Relaxed point defects in FeNi12O13 (R-3)

Each is one defect in a periodic cell, named by the atoms that it adds and removes. Nearby atoms may have rearranged, and its site needn't be the most stable one. Unless it was free, the lattice is the bulk crystal's, which may come from another functional.

One Ni vacancy (Fe4Ni47O52, net moment 2 μB), relaxed in r2SCAN+U:
103
Lattice="-10.6791 0.0114 0.0252 -5.3297 -9.2779 0.0179 10.6431 12.3612 9.6472" pbc="T T T"
Ni -13.984 -7.097 0.045
Ni -4.134 -4.34 0.043
Ni -6.975 -3.633 0.045
Ni -2.053 -2.144 0.009
Ni -4.92 -1.417 0.032
O -9.398 -7.402 1.196
O -12.292 -6.668 1.235
O -10.27 -4.458 1.199
O -2.451 -3.788 1.2
O -5.338 -3.092 1.217
O -8.203 -2.348 1.222
O -11.07 -1.62 1.2
O -3.28 -0.961 1.201
O -6.17 -0.23 1.215
O -9.064 0.476 1.207
O -4.405 -5.936 1.29
O -7.465 -5.162 1.305
O -1.217 1.075 1.251
Fe -10.658 -6.172 2.44
Ni -2.85 -5.468 2.44
Ni -5.75 -4.801 2.367
Ni -8.633 -4.022 2.445
Ni -11.501 -3.314 2.44
Ni -3.7 -2.624 2.422
Ni -6.57 -1.899 2.426
Ni -9.448 -1.185 2.446
Ni -1.655 -0.491 2.438
Ni -4.51 0.248 2.414
Ni -7.394 0.955 2.437
Ni 0.399 1.707 2.389
Ni -2.428 2.394 2.353
O -4.087 -4.31 3.616
O -2.061 -2.141 3.638
O -4.92 -1.381 3.602
O -7.815 -0.713 3.643
O 0.001 -0.004 3.633
O -2.88 0.722 3.633
O 2.051 2.117 3.629
O -0.832 2.852 3.624
O -3.712 3.564 3.649
O -6.985 -3.553 3.659
O -9.867 -2.835 3.661
O -5.773 1.388 3.67
O -6.594 4.333 3.68
Fe -5.351 -3.097 4.845
Ni -0.427 -1.679 4.829
Ni -3.297 -0.943 4.838
Ni 1.645 0.474 4.811
Ni -1.25 1.199 4.806
Ni -4.123 1.897 4.84
Ni 0.81 3.327 4.818
Ni -2.074 4.039 4.831
Ni 2.854 5.471 4.835
Ni -8.23 -2.372 4.87
Ni -6.173 -0.24 4.857
Ni -6.993 2.626 4.854
Ni -4.949 4.769 4.862
O -2.479 2.36 6.046
O 2.441 3.787 6.03
O 4.501 5.956 6.046
O 1.613 6.681 6.03
O 1.192 -1.171 6.062
O -1.63 -0.461 6.061
O -4.526 0.235 6.066
O -7.417 0.961 6.077
O 0.391 1.629 6.059
O -5.362 3.092 6.055
O -0.453 4.464 6.068
O -3.309 5.25 6.054
O -1.295 7.411 6.086
Ni 2.047 2.155 7.25
Ni -3.699 3.558 7.238
Ni 1.187 4.983 7.245
Fe -0.019 -0.005 7.256
Ni -2.908 0.708 7.268
Ni -5.766 1.428 7.255
Ni -0.849 2.857 7.264
Ni 4.074 4.319 7.262
Ni -1.675 5.709 7.268
Ni 6.109 6.388 7.297
Ni 3.265 7.093 7.302
Ni 0.383 7.85 7.267
Ni -2.488 8.569 7.274
O -4.896 4.656 8.429
O 2.756 5.43 8.372
O 4.936 7.727 8.372
O 2.035 8.33 8.449
O 6.927 9.755 8.423
O 4.094 10.443 8.432
O -4.145 1.915 8.497
O 3.713 2.617 8.471
O 0.798 3.298 8.465
O -2.076 4.038 8.479
O -0.039 6.193 8.466
O -2.915 6.901 8.477
O -0.856 9.059 8.46
Ni 2.463 3.843 9.649
Fe 5.28 3.216 9.662
Ni -0.425 4.517 9.662
Ni 1.681 6.641 9.661
Ni -1.256 7.383 9.671
Ni 0.8 9.518 9.666
Ni 2.849 11.652 9.659
